Relaxed point defects in Sc2BeS4 (Pnma)

Each is one defect in a periodic cell, named by the atoms that it adds and removes. Nearby atoms may have rearranged, and its site needn't be the most stable one. Unless it was free, the lattice is the bulk crystal's, which may come from another functional.

One interstitial Be atom (Be17S64Sc32, charge +2), relaxed in r2SCAN:
113
Lattice="0 -7.3674 -11.7348 0 7.3674 -11.7348 12.6595 -7.3674 0" pbc="T T T"
Be 11.553 -5.543 -21.123
Sc 6.28 -3.701 -20.552
Be 1.112 -1.84 -19.984
S 11.806 -9.196 -19.151
S 8.379 -7.585 -19.079
S 5.193 -5.533 -19.144
S 2.087 -3.523 -19.103
S 2.109 -0.154 -19.115
S 11.593 -5.543 -19.034
S 5.464 -1.835 -19.004
S 8.415 -3.565 -18.921
Be 7.386 -1.728 -18.215
Sc 9.465 -5.819 -17.769
Sc 3.303 -1.84 -17.584
Sc 0.073 -0.015 -17.601
Be 5.229 -5.471 -17.076
Be 8.351 -3.599 -16.778
S 7.272 -5.389 -16.277
S 4.259 -3.82 -16.169
S 10.409 -3.837 -16.152
S 1.143 -1.847 -16.196
S 4.232 0.157 -16.164
S 10.591 -7.274 -16.111
S 7.482 -1.861 -16.109
S 0.766 1.898 -16.029
Be 11.459 -5.569 -15.22
Sc 9.629 -9.267 -14.663
Sc 3.016 -5.533 -14.667
Sc 2.975 1.859 -14.664
Sc 6.349 -7.377 -14.634
Sc 6.24 -3.664 -14.559
Sc 9.69 -1.76 -14.595
Sc 6.273 0.073 -14.616
Be 1.115 -1.848 -14.111
S 11.802 -9.217 -13.291
S 2.093 -7.52 -13.254
S 5.195 -5.537 -13.26
S 11.823 -1.854 -13.289
S 5.164 1.874 -13.26
S 8.391 -10.916 -13.163
S 8.431 -7.534 -13.163
S 11.495 -5.52 -13.153
S 2.084 -3.537 -13.243
S 8.402 -3.508 -13.182
S 2.075 -0.15 -13.25
S 8.39 -0.135 -13.164
S 2.09 3.842 -13.237
S 11.514 -12.897 -13.136
S 5.484 -9.187 -13.12
S 5.458 -1.804 -13.1
Be 7.451 -9.223 -12.28
Be 7.436 -1.834 -12.285
Sc 12.651 -7.373 -11.752
Sc 9.33 -5.525 -11.757
Sc 12.652 -11.057 -11.741
Sc 3.299 -9.197 -11.718
Sc 0.004 -7.358 -11.735
Sc 3.265 -1.847 -11.709
Sc 9.35 1.849 -11.734
Sc 0.009 3.671 -11.731
Be 5.203 -5.521 -11.169
Be 5.198 1.85 -11.17
S 7.174 -5.528 -10.366
S 4.231 -7.209 -10.311
S 4.235 -3.832 -10.311
S 1.107 -1.841 -10.329
S 4.207 0.166 -10.318
S 7.169 1.836 -10.342
S 4.228 3.538 -10.303
S 1.126 5.526 -10.335
S 10.559 -11.212 -10.209
S 7.47 -9.24 -10.185
S 10.559 -7.213 -10.236
S 0.858 -5.527 -10.197
S 10.568 -3.851 -10.246
S 7.455 -1.854 -10.212
S 10.566 0.141 -10.237
S 0.841 1.832 -10.19
Be 11.54 -5.532 -9.356
Sc 9.664 -9.178 -8.838
Sc 6.32 -7.363 -8.832
Sc 3.023 -5.514 -8.79
Sc 6.322 -3.695 -8.807
Sc 9.652 -1.89 -8.847
Sc 6.275 -0.026 -8.843
Sc 2.993 1.85 -8.777
Be 1.116 -1.831 -8.246
S 11.798 -9.196 -7.417
S 5.197 -5.536 -7.403
S 2.077 -3.523 -7.367
S 2.087 -0.148 -7.368
S 8.421 -7.508 -7.32
S 11.518 -5.523 -7.273
S 8.41 -3.55 -7.303
S 5.459 -1.859 -7.257
Be 7.414 -1.897 -6.428
Sc 9.348 -5.512 -5.879
Sc 0.013 -3.655 -5.906
Sc 12.655 -3.68 -5.877
Sc 0.005 0.019 -5.865
Sc 3.309 -1.827 -5.843
Be 5.2 -5.525 -5.318
S 7.169 -5.539 -4.478
S 1.117 -1.837 -4.47
S 4.316 0.187 -4.46
S 10.565 -7.214 -4.363
S 4.223 -3.839 -4.448
S 10.569 -3.844 -4.365
S 7.457 -1.819 -4.343
S 0.852 1.849 -4.313
Be 11.542 -5.524 -3.484
Sc 6.311 -3.666 -2.955
Be 1.135 -1.842 -2.388

One interstitial Be atom (Be17S64Sc32, charge +1, atomic moments summing to 0.7 μB), relaxed in r2SCAN:
113
Lattice="0 -7.3674 -11.7348 0 7.3674 -11.7348 12.6595 -7.3674 0" pbc="T T T"
Be 11.569 -5.547 -21.128
Sc 6.296 -3.702 -20.547
Be 1.113 -1.84 -19.982
S 11.809 -9.199 -19.15
S 8.369 -7.579 -19.073
S 5.195 -5.535 -19.139
S 11.624 -5.545 -19.052
S 2.087 -3.525 -19.106
S 2.109 -0.155 -19.116
S 5.461 -1.834 -19.006
S 8.416 -3.551 -18.934
Be 7.389 -1.737 -18.223
Sc 9.49 -5.774 -17.757
Sc 3.297 -1.837 -17.583
Sc 0.054 0.001 -17.605
Be 5.219 -5.476 -17.066
Be 8.364 -3.618 -16.773
S 7.268 -5.392 -16.276
S 4.247 -3.82 -16.175
S 1.137 -1.843 -16.197
S 4.232 0.154 -16.164
S 10.603 -7.278 -16.095
S 10.416 -3.822 -16.139
S 7.479 -1.863 -16.122
S 0.774 1.893 -16.02
Be 11.467 -5.569 -15.219
Sc 9.629 -9.254 -14.666
Sc 3.023 -5.536 -14.669
Sc 2.982 1.856 -14.661
Sc 6.347 -7.346 -14.65
Sc 6.252 -3.686 -14.581
Sc 9.677 -1.777 -14.601
Sc 6.283 0.046 -14.617
Be 1.113 -1.848 -14.111
S 11.803 -9.216 -13.286
S 2.091 -7.521 -13.254
S 11.824 -1.855 -13.29
S 5.168 1.864 -13.262
S 8.393 -10.911 -13.163
S 8.429 -7.527 -13.166
S 5.186 -5.534 -13.249
S 2.083 -3.535 -13.242
S 8.401 -3.519 -13.175
S 2.073 -0.151 -13.246
S 8.388 -0.135 -13.159
S 2.089 3.841 -13.234
S 11.513 -12.897 -13.139
S 5.482 -9.183 -13.133
S 11.499 -5.517 -13.149
S 5.457 -1.817 -13.104
Be 7.445 -9.216 -12.289
Be 7.434 -1.84 -12.292
Sc 12.648 -7.364 -11.75
Sc 9.338 -5.52 -11.758
Sc 12.653 -11.06 -11.741
Sc 3.302 -9.196 -11.722
Sc 0.001 -7.362 -11.741
Sc 3.272 -1.843 -11.713
Sc 9.351 1.849 -11.735
Sc 0.004 3.672 -11.729
Be 5.201 -5.518 -11.165
Be 5.201 1.846 -11.173
S 7.175 -5.525 -10.365
S 4.228 -7.208 -10.309
S 4.235 -3.828 -10.305
S 1.105 -1.839 -10.326
S 4.21 0.163 -10.317
S 7.171 1.833 -10.344
S 4.235 3.537 -10.305
S 1.126 5.526 -10.334
S 10.567 -11.215 -10.211
S 7.462 -9.232 -10.195
S 10.56 -7.212 -10.232
S 0.871 -5.531 -10.213
S 10.567 -3.845 -10.239
S 7.45 -1.858 -10.217
S 10.569 0.141 -10.24
S 0.843 1.833 -10.187
Be 11.54 -5.528 -9.356
Sc 9.655 -9.185 -8.834
Sc 6.32 -7.36 -8.834
Sc 3.021 -5.506 -8.784
Sc 6.323 -3.693 -8.802
Sc 9.639 -1.871 -8.834
Sc 6.288 -0.03 -8.833
Sc 3.003 1.847 -8.778
Be 1.105 -1.835 -8.239
S 11.789 -9.194 -7.412
S 5.197 -5.536 -7.399
S 2.068 -3.527 -7.371
S 2.081 -0.147 -7.372
S 8.416 -7.502 -7.321
S 11.52 -5.523 -7.273
S 8.408 -3.549 -7.298
S 5.456 -1.862 -7.256
Be 7.411 -1.887 -6.429
Sc 12.64 -11.036 -5.895
Sc 9.353 -5.511 -5.878
Sc 12.657 -3.684 -5.875
Sc 3.292 -1.836 -5.857
Sc 0 0.013 -5.862
Be 5.204 -5.528 -5.312
S 7.174 -5.543 -4.477
S 1.121 -1.836 -4.465
S 4.301 0.184 -4.461
S 10.561 -7.211 -4.358
S 4.224 -3.842 -4.448
S 10.571 -3.838 -4.363
S 7.45 -1.822 -4.343
S 0.853 1.849 -4.311
Be 11.541 -5.524 -3.489
Sc 6.312 -3.675 -2.954
Be 1.134 -1.843 -2.388

One interstitial Sc atom (Be16S64Sc33, charge +3), loosely relaxed in r2SCAN:
113
Lattice="0 -7.3674 -11.7348 0 7.3674 -11.7348 12.6595 -7.3674 0" pbc="T T T"
Sc 12.636 -7.373 -23.432
Be 11.547 -5.526 -21.086
Sc 6.36 -3.659 -20.524
Be 1.073 -1.781 -20.005
S 11.813 -9.193 -19.162
S 5.123 -5.525 -19.097
S 2.082 -3.631 -19.106
S 2.099 -0.183 -19.114
S 8.419 -7.51 -19.018
S 11.571 -5.527 -19.003
S 8.416 -3.54 -19.022
S 5.472 -1.861 -18.959
Be 7.452 -1.856 -18.138
Sc 9.409 -5.52 -17.636
Sc 3.33 -1.754 -17.567
Sc 0.014 0.013 -17.574
Sc 0.014 3.671 -17.574
Be 5.455 -5.527 -17.005
S 4.224 -3.898 -16.178
S 1.141 -1.865 -16.21
S 4.237 0.159 -16.155
S 10.583 -7.22 -16.099
S 7.282 -5.528 -16.15
S 10.587 -3.829 -16.097
S 7.458 -1.859 -16.055
S 0.867 1.841 -16.035
Be 11.544 -5.526 -15.222
Sc 9.64 -9.196 -14.667
Sc 9.641 -1.858 -14.665
Sc 6.344 0 -14.658
Sc 6.401 -7.374 -14.606
Sc 6.401 -3.678 -14.607
Sc 3.015 1.844 -14.616
Sc 3.044 -5.529 -14.362
Be 1.105 -1.818 -14.123
S 11.809 -9.221 -13.29
S 11.809 -1.831 -13.287
S 5.216 1.842 -13.267
S 8.421 -10.895 -13.155
S 2.074 -7.541 -13.226
S 5.26 -5.527 -13.218
S 2.074 -3.514 -13.229
S 2.091 -0.161 -13.233
S 8.423 -0.157 -13.154
S 2.091 3.845 -13.231
S 11.55 -12.893 -13.126
S 5.473 -9.198 -13.127
S 8.434 -7.526 -13.134
S 11.511 -5.529 -13.14
S 8.433 -3.525 -13.133
S 5.473 -1.852 -13.125
Be 7.441 -9.219 -12.283
Be 7.441 -1.833 -12.281
Sc 12.638 -7.375 -11.762
Sc 12.638 -3.681 -11.764
Sc 9.348 1.841 -11.753
Sc 12.638 -11.042 -11.695
Sc 3.319 -9.199 -11.716
Sc 9.358 -5.525 -11.711
Sc 3.316 -1.855 -11.715
Be 5.289 1.842 -11.202
Be 5.24 -5.526 -11.126
S 4.304 0.129 -10.351
S 4.247 -7.217 -10.295
S 7.195 -5.528 -10.306
S 4.248 -3.836 -10.295
S 1.142 -1.816 -10.321
S 7.205 1.84 -10.308
S 4.301 3.551 -10.348
S 1.141 5.502 -10.324
S 10.565 -11.209 -10.217
S 7.449 -9.208 -10.199
S 10.574 -7.221 -10.218
S 0.856 -5.526 -10.179
S 10.576 -3.83 -10.218
S 7.447 -1.843 -10.197
S 10.566 0.156 -10.216
S 0.814 1.841 -10.203
Be 11.509 -5.526 -9.343
Sc 3.03 1.838 -9.108
Sc 9.622 -9.209 -8.828
Sc 6.327 -7.37 -8.778
Sc 3.031 -5.525 -8.801
Sc 6.327 -3.686 -8.776
Sc 9.621 -1.844 -8.827
Sc 6.36 -0.025 -8.786
Be 1.077 -1.898 -8.267
S 11.814 -9.228 -7.427
S 5.186 -5.529 -7.383
S 2.099 -3.501 -7.378
S 2.086 -0.051 -7.368
S 8.418 -7.538 -7.278
S 11.515 -5.527 -7.255
S 8.418 -3.514 -7.278
S 5.473 -1.824 -7.224
Be 7.452 -1.829 -6.404
Sc 12.535 -7.426 -5.862
Sc 9.302 -5.525 -5.906
Sc 12.529 -3.629 -5.858
Sc 2.865 1.838 -5.889
Sc 3.329 -1.926 -5.835
Be 5.216 -5.526 -5.306
S 7.177 -5.526 -4.48
S 1.141 -1.818 -4.473
S 4.239 -3.84 -4.423
S 4.225 0.208 -4.439
S 10.551 -7.199 -4.34
S 10.549 -3.854 -4.337
S 7.456 -1.824 -4.321
S 0.91 1.841 -4.325
Be 11.44 -5.526 -3.444
Sc 6.344 -3.683 -2.923
Be 1.104 -1.868 -2.388

One interstitial Sc atom (Be16S64Sc33, charge +2, atomic moments summing to 0.7 μB), loosely relaxed in r2SCAN:
113
Lattice="0 -7.3674 -11.7348 0 7.3674 -11.7348 12.6595 -7.3674 0" pbc="T T T"
Sc 12.652 -7.372 -23.448
Be 11.55 -5.526 -21.089
Sc 6.35 -3.665 -20.534
Be 1.063 -1.775 -19.993
S 11.8 -9.189 -19.151
S 5.173 -5.526 -19.093
S 2.07 -3.585 -19.105
S 2.095 -0.169 -19.111
S 8.417 -7.509 -19.02
S 11.568 -5.525 -19.004
S 8.415 -3.541 -19.024
S 5.473 -1.858 -18.968
Be 7.449 -1.857 -18.142
Sc 9.406 -5.52 -17.637
Sc 3.318 -1.777 -17.575
Sc 0.014 0.011 -17.576
Sc 0.013 3.675 -17.574
Be 5.471 -5.527 -17.01
S 4.266 -3.872 -16.184
S 1.138 -1.86 -16.198
S 4.237 0.154 -16.159
S 10.582 -7.219 -16.096
S 7.291 -5.527 -16.136
S 10.585 -3.831 -16.094
S 7.457 -1.858 -16.057
S 0.864 1.842 -16.034
Be 11.545 -5.526 -15.219
Sc 9.635 -9.199 -14.664
Sc 9.636 -1.857 -14.663
Sc 6.34 0.002 -14.663
Sc 6.384 -7.373 -14.604
Sc 6.386 -3.68 -14.604
Sc 3.021 1.842 -14.622
Sc 3.039 -5.523 -14.477
Be 1.112 -1.825 -14.111
S 11.809 -9.217 -13.285
S 11.809 -1.836 -13.284
S 5.215 1.842 -13.266
S 8.419 -10.898 -13.154
S 2.086 -7.539 -13.229
S 5.243 -5.526 -13.222
S 2.085 -3.512 -13.227
S 2.088 -0.154 -13.229
S 8.419 -0.155 -13.154
S 2.088 3.838 -13.227
S 11.545 -12.893 -13.134
S 5.475 -9.206 -13.122
S 8.431 -7.526 -13.131
S 11.51 -5.528 -13.137
S 8.429 -3.527 -13.13
S 5.475 -1.845 -13.122
Be 7.442 -9.221 -12.28
Be 7.442 -1.833 -12.28
Sc 12.643 -7.37 -11.75
Sc 12.643 -3.686 -11.75
Sc 12.652 -11.046 -11.711
Sc 3.314 -9.205 -11.71
Sc 9.355 -5.525 -11.714
Sc 3.313 -1.844 -11.711
Sc 9.353 1.841 -11.747
Be 5.271 1.843 -11.194
Be 5.236 -5.526 -11.139
S 4.248 -7.216 -10.296
S 7.195 -5.527 -10.312
S 4.249 -3.835 -10.296
S 1.135 -1.825 -10.319
S 4.293 0.137 -10.34
S 7.203 1.84 -10.316
S 4.297 3.549 -10.341
S 1.133 5.509 -10.32
S 10.573 -11.207 -10.222
S 7.451 -9.205 -10.196
S 10.568 -7.22 -10.218
S 0.858 -5.526 -10.181
S 10.57 -3.831 -10.217
S 7.45 -1.848 -10.196
S 10.573 0.155 -10.22
S 0.818 1.841 -10.197
Be 11.517 -5.526 -9.346
Sc 3.028 1.847 -8.999
Sc 9.623 -9.214 -8.825
Sc 6.325 -7.366 -8.779
Sc 3.033 -5.527 -8.802
Sc 6.326 -3.69 -8.778
Sc 9.623 -1.839 -8.824
Sc 6.349 -0.02 -8.798
Be 1.065 -1.907 -8.257
S 11.8 -9.23 -7.417
S 5.186 -5.528 -7.385
S 2.091 -3.519 -7.377
S 2.075 -0.098 -7.369
S 8.417 -7.537 -7.28
S 11.514 -5.528 -7.259
S 8.417 -3.515 -7.281
S 5.474 -1.828 -7.232
Be 7.45 -1.829 -6.407
Sc 12.559 -7.412 -5.857
Sc 9.312 -5.526 -5.9
Sc 12.556 -3.642 -5.858
Sc 2.882 1.844 -5.91
Sc 3.316 -1.917 -5.841
Be 5.212 -5.527 -5.306
S 7.177 -5.526 -4.484
S 1.14 -1.822 -4.462
S 4.24 -3.842 -4.422
S 4.261 0.187 -4.45
S 10.544 -7.207 -4.341
S 10.545 -3.846 -4.342
S 7.458 -1.826 -4.323
S 0.885 1.842 -4.319
Be 11.446 -5.526 -3.464
Sc 6.342 -3.685 -2.927
Be 1.112 -1.86 -2.375

S in place of one Be atom (Be15S65Sc32, charge +2), loosely relaxed in r2SCAN:
112
Lattice="0 -7.3674 -11.7348 0 7.3674 -11.7348 12.6595 -7.3674 0" pbc="T T T"
Sc 0.002 0.001 -23.458
Be 11.544 -5.54 -21.095
Sc 6.34 -3.702 -20.541
Be 1.154 -1.842 -19.985
S 11.827 -9.199 -19.196
S 2.162 -0.156 -19.154
S 5.196 -5.505 -19.114
S 8.437 -3.551 -19.055
S 2.109 -3.532 -19.09
S 8.432 -7.545 -19.039
S 11.536 -5.522 -19.014
S 5.498 -1.886 -18.923
Be 7.498 -1.894 -18.144
Sc 9.368 -5.552 -17.632
Sc 12.618 -3.673 -17.577
Sc 0.031 0.009 -17.642
Sc 3.287 -1.851 -17.548
Be 5.197 -5.509 -17.025
S 7.183 -5.522 -16.232
S 1.123 -1.837 -16.209
S 4.256 0.14 -16.181
S 10.595 -7.229 -16.116
S 4.256 -3.866 -16.056
S 10.551 -3.857 -16.086
S 7.495 -1.827 -16.07
S 0.865 1.844 -16.08
Be 11.562 -5.541 -15.254
Sc 6.347 -7.411 -14.804
Sc 9.674 -9.22 -14.693
Sc 2.863 -5.541 -14.665
Sc 6.43 -3.627 -14.698
Sc 9.676 -1.83 -14.675
Sc 3.027 1.805 -14.675
Sc 6.332 0.01 -14.647
Be 1.121 -1.838 -14.117
S 11.812 -9.204 -13.285
S 11.808 -1.842 -13.261
S 5.195 1.844 -13.262
S 2.042 3.791 -13.279
S 8.423 -10.892 -13.168
S 5.473 -9.21 -13.161
S 2.108 -7.55 -13.231
S 8.389 -7.509 -13.193
S 5.175 -5.498 -13.17
S 11.585 -5.529 -13.166
S 2.088 -3.531 -13.239
S 2.098 -0.159 -13.245
S 8.423 -0.166 -13.159
S 11.542 -12.894 -13.141
S 8.431 -3.538 -13.143
S 5.483 -1.86 -13.134
Be 7.452 -9.236 -12.3
Be 7.435 -1.84 -12.285
Sc 9.471 -5.553 -11.848
Sc 9.362 1.827 -11.763
Sc 3.275 5.362 -11.815
Sc 0.006 -3.676 -11.738
Sc 12.654 -3.686 -11.705
Sc 3.315 -1.846 -11.682
Sc 0.033 -0.007 -11.731
S 5.856 -6.62 -11.547
Be 5.215 1.841 -11.177
S 7.164 -5.525 -10.367
S 7.189 1.851 -10.358
S 4.293 -7.23 -10.343
S 10.559 -7.225 -10.254
S 1.112 -1.832 -10.323
S 4.245 0.168 -10.298
S 4.248 3.532 -10.298
S 1.185 5.53 -10.34
S 10.573 -11.219 -10.242
S 7.431 -9.163 -10.193
S 0.862 -5.53 -10.183
S 10.534 -3.866 -10.248
S 4.161 -3.727 -10.222
S 7.427 -1.849 -10.203
S 10.575 0.143 -10.235
S 0.842 1.847 -10.165
Be 11.526 -5.541 -9.364
Sc 9.666 -9.246 -8.851
Sc 2.985 -5.346 -8.76
Sc 6.159 -3.577 -8.779
Sc 9.62 -1.856 -8.831
Sc 6.329 0.029 -8.797
Sc 3.018 1.834 -8.773
Sc 6.393 -7.424 -8.56
Be 1.102 -1.814 -8.243
S 11.792 -9.201 -7.422
S 5.182 -5.523 -7.4
S 8.356 -3.574 -7.367
S 2.079 -0.143 -7.357
S 8.476 -7.547 -7.263
S 11.507 -5.516 -7.282
S 2.051 -3.499 -7.331
S 5.461 -1.781 -7.203
Be 7.451 -1.863 -6.451
Sc 12.63 -7.364 -5.887
Sc 9.355 -5.477 -5.874
Sc 12.651 -3.662 -5.908
Sc 3.279 -1.83 -5.816
Be 5.204 -5.522 -5.307
S 7.181 -5.541 -4.502
S 1.1 -1.822 -4.455
S 10.553 -7.196 -4.359
S 4.239 -3.837 -4.438
S 10.573 -3.82 -4.373
S 7.485 -1.877 -4.363
S 4.21 0.176 -4.415
S 0.821 1.854 -4.337
Be 11.52 -5.517 -3.485
Sc 6.337 -3.725 -2.953
Be 1.094 -1.851 -2.382

S in place of one Be atom (Be15S65Sc32, charge +4), loosely relaxed in r2SCAN:
112
Lattice="0 -7.3674 -11.7348 0 7.3674 -11.7348 12.6595 -7.3674 0" pbc="T T T"
Be 11.546 -5.527 -21.093
Sc 6.338 -3.717 -20.538
Be 1.14 -1.902 -20
S 11.824 -9.212 -19.214
S 5.196 -5.53 -19.11
S 2.104 -3.551 -19.074
S 2.138 -0.222 -19.112
S 8.434 -7.514 -19.045
S 11.535 -5.53 -19.015
S 8.431 -3.542 -19.044
S 5.469 -1.893 -18.936
Be 7.476 -1.879 -18.162
Sc 12.636 -7.379 -17.615
Sc 9.364 -5.527 -17.621
Sc 3.293 -1.894 -17.496
Be 5.209 -5.527 -17.018
S 7.175 -5.528 -16.184
S 1.096 -1.856 -16.207
S 4.263 0.137 -16.178
S 10.578 -7.22 -16.101
S 4.244 -3.876 -16.072
S 10.578 -3.836 -16.103
S 7.5 -1.794 -16.088
S 0.873 1.84 -16.122
Be 11.578 -5.527 -15.273
Sc 6.419 -7.478 -14.763
Sc 6.423 -3.577 -14.761
Sc 9.683 -9.233 -14.672
Sc 2.798 -5.523 -14.696
Sc 9.682 -1.828 -14.675
Sc 3.037 1.844 -14.726
Sc 6.345 0.031 -14.647
Be 1.073 -1.838 -14.132
S 11.803 -9.215 -13.253
S 11.804 -1.838 -13.254
S 2.01 -0.095 -13.307
S 5.18 1.839 -13.264
S 2.01 3.779 -13.304
S 2.107 -7.547 -13.246
S 8.398 -7.516 -13.167
S 5.153 -5.525 -13.186
S 11.614 -5.527 -13.18
S 2.105 -3.505 -13.247
S 8.398 -3.539 -13.165
S 11.563 -12.893 -13.135
S 8.423 -10.887 -13.146
S 5.49 -9.181 -13.123
S 5.492 -1.871 -13.124
S 8.426 -0.167 -13.147
Be 7.452 -9.22 -12.27
Be 7.454 -1.834 -12.27
Sc 9.481 -5.526 -11.935
Sc 3.269 -1.64 -11.892
Sc 3.27 5.321 -11.887
Sc 9.368 1.841 -11.767
Sc 0.011 -7.367 -11.726
Sc 12.645 -7.374 -11.691
Sc 0.014 -3.682 -11.725
Sc 12.645 -3.678 -11.689
S 5.183 -5.528 -11.171
Be 5.223 1.84 -11.179
S 7.097 -5.527 -10.402
S 7.191 1.84 -10.36
S 10.5 -7.194 -10.266
S 4.216 -7.14 -10.34
S 4.22 -3.916 -10.342
S 10.502 -3.86 -10.267
S 1.223 -1.846 -10.349
S 4.241 0.15 -10.307
S 4.243 3.531 -10.304
S 1.221 5.533 -10.349
S 10.589 -11.209 -10.24
S 7.41 -9.168 -10.181
S 0.887 -5.526 -10.166
S 7.412 -1.892 -10.181
S 10.585 0.153 -10.238
S 0.818 1.841 -10.153
Be 11.492 -5.527 -9.367
Sc 9.647 -9.25 -8.855
Sc 9.649 -1.813 -8.853
Sc 6.34 0.027 -8.806
Sc 3.011 1.841 -8.772
Sc 6.374 -7.462 -8.587
Sc 2.848 -5.522 -8.553
Sc 6.373 -3.594 -8.586
Be 1.139 -1.784 -8.265
S 11.824 -9.21 -7.478
S 5.181 -5.53 -7.398
S 2.135 -3.464 -7.375
S 8.452 -7.526 -7.287
S 11.485 -5.528 -7.286
S 8.45 -3.529 -7.287
S 2.106 -0.136 -7.34
S 5.47 -1.795 -7.204
Be 7.477 -1.808 -6.427
Sc 12.633 -11.045 -5.88
Sc 12.625 -7.38 -5.916
Sc 12.623 -3.672 -5.918
Sc 9.37 -5.524 -5.829
Sc 3.295 -1.792 -5.762
Be 5.218 -5.526 -5.302
S 7.184 -5.526 -4.486
S 1.096 -1.83 -4.472
S 10.571 -7.219 -4.353
S 4.264 -3.822 -4.443
S 10.572 -3.834 -4.354
S 7.501 -1.894 -4.353
S 0.805 1.843 -4.37
S 4.24 0.192 -4.337
Be 11.522 -5.526 -3.478
Sc 6.343 -3.717 -2.91
Be 1.074 -1.848 -2.397

S in place of one Be atom (Be15S65Sc32, charge -2), loosely relaxed in r2SCAN:
112
Lattice="0 -7.3674 -11.7348 0 7.3674 -11.7348 12.6595 -7.3674 0" pbc="T T T"
Be 11.561 -5.531 -21.105
Sc 6.328 -3.663 -20.522
Be 1.073 -1.776 -19.958
S 11.779 -9.211 -19.124
S 5.204 -5.524 -19.148
S 2.093 -3.483 -19.149
S 8.463 -3.53 -19.06
S 8.439 -7.501 -19.048
S 11.537 -5.539 -19.016
S 1.979 -0.076 -19.004
S 5.577 -1.871 -18.875
Be 7.528 -1.848 -18.138
Sc 9.361 -5.503 -17.638
Sc 3.312 -1.809 -17.608
Sc 12.613 -7.379 -17.546
Be 5.218 -5.519 -17.064
S 7.197 -5.512 -16.261
S 4.25 -3.816 -16.214
S 1.137 -1.86 -16.191
S 4.249 0.164 -16.182
S 10.535 -7.183 -16.067
S 10.59 -3.821 -16.12
S 7.504 -1.836 -16.063
S 0.849 1.845 -16.034
Be 11.543 -5.497 -15.215
Sc 9.63 -9.202 -14.682
Sc 6.313 -7.318 -14.676
Sc 3.105 -5.514 -14.668
Sc 6.332 -3.691 -14.673
Sc 9.652 -1.843 -14.69
Sc 6.346 0.004 -14.69
Sc 3.025 1.85 -14.639
Be 1.144 -1.847 -14.109
S 11.819 -9.205 -13.305
S 2.067 -7.513 -13.283
S 5.231 -5.482 -13.347
S 11.827 -1.851 -13.325
S 2.109 -0.15 -13.254
S 5.225 1.849 -13.286
S 11.526 -12.885 -13.167
S 8.417 -10.906 -13.189
S 5.475 -9.228 -13.17
S 8.422 -7.521 -13.166
S 2.105 -3.535 -13.243
S 8.442 -3.515 -13.175
S 8.436 -0.135 -13.183
S 2.128 3.859 -13.242
S 11.541 -5.517 -13.143
S 5.494 -1.817 -13.143
Be 7.434 -9.207 -12.331
Be 7.457 -1.835 -12.316
Sc 0.019 -3.682 -11.76
Sc 0.029 0.011 -11.768
Sc 9.361 1.851 -11.759
Sc 0.027 3.687 -11.765
Sc 3.33 -9.118 -11.684
Sc 9.338 -5.51 -11.7
Sc 3.345 -1.879 -11.672
Be 5.242 1.836 -11.196
S 4.481 -6.762 -10.964
S 1.106 -1.834 -10.35
S 7.205 1.855 -10.351
S 4.266 0.172 -10.321
S 4.269 3.501 -10.345
S 1.056 5.541 -10.336
S 10.591 -11.205 -10.242
S 7.465 -9.227 -10.242
S 10.629 -7.225 -10.244
S 0.867 -5.54 -10.215
S 7.469 -5.471 -10.163
S 10.636 -3.81 -10.235
S 7.488 -1.814 -10.23
S 10.577 0.162 -10.246
S 0.885 1.85 -10.211
S 4.198 -3.564 -10.132
S 3.939 -8.049 -9.437
Be 11.576 -5.518 -9.381
Sc 3.145 -5.59 -8.995
Sc 6.311 -7.342 -8.932
Sc 6.339 -3.697 -8.869
Sc 9.649 -9.18 -8.836
Sc 9.64 -1.854 -8.831
Sc 6.342 -0.004 -8.813
Sc 3.044 1.857 -8.819
Be 1.13 -1.877 -8.265
S 5.21 -5.534 -7.455
S 11.816 -9.219 -7.427
S 2.086 -3.569 -7.402
S 2.095 -0.162 -7.413
S 8.427 -7.525 -7.322
S 11.554 -5.527 -7.296
S 8.437 -3.497 -7.288
S 5.521 -1.83 -7.243
Be 7.474 -1.818 -6.424
Sc 9.356 -5.52 -5.933
Sc 0.036 -3.699 -5.899
Sc 3.32 -1.871 -5.921
Sc 0.016 -0.004 -5.886
Sc 0.016 3.674 -5.876
Be 5.213 -5.536 -5.359
S 7.186 -5.525 -4.53
S 4.247 -3.85 -4.472
S 1.154 -1.849 -4.495
S 4.245 0.145 -4.49
S 10.579 -7.209 -4.392
S 10.58 -3.835 -4.381
S 7.473 -1.824 -4.344
S 0.873 1.836 -4.332
Be 11.555 -5.523 -3.522
Sc 6.336 -3.68 -2.975
Be 1.143 -1.85 -2.406
Sc 12.65 -7.368 -0.04
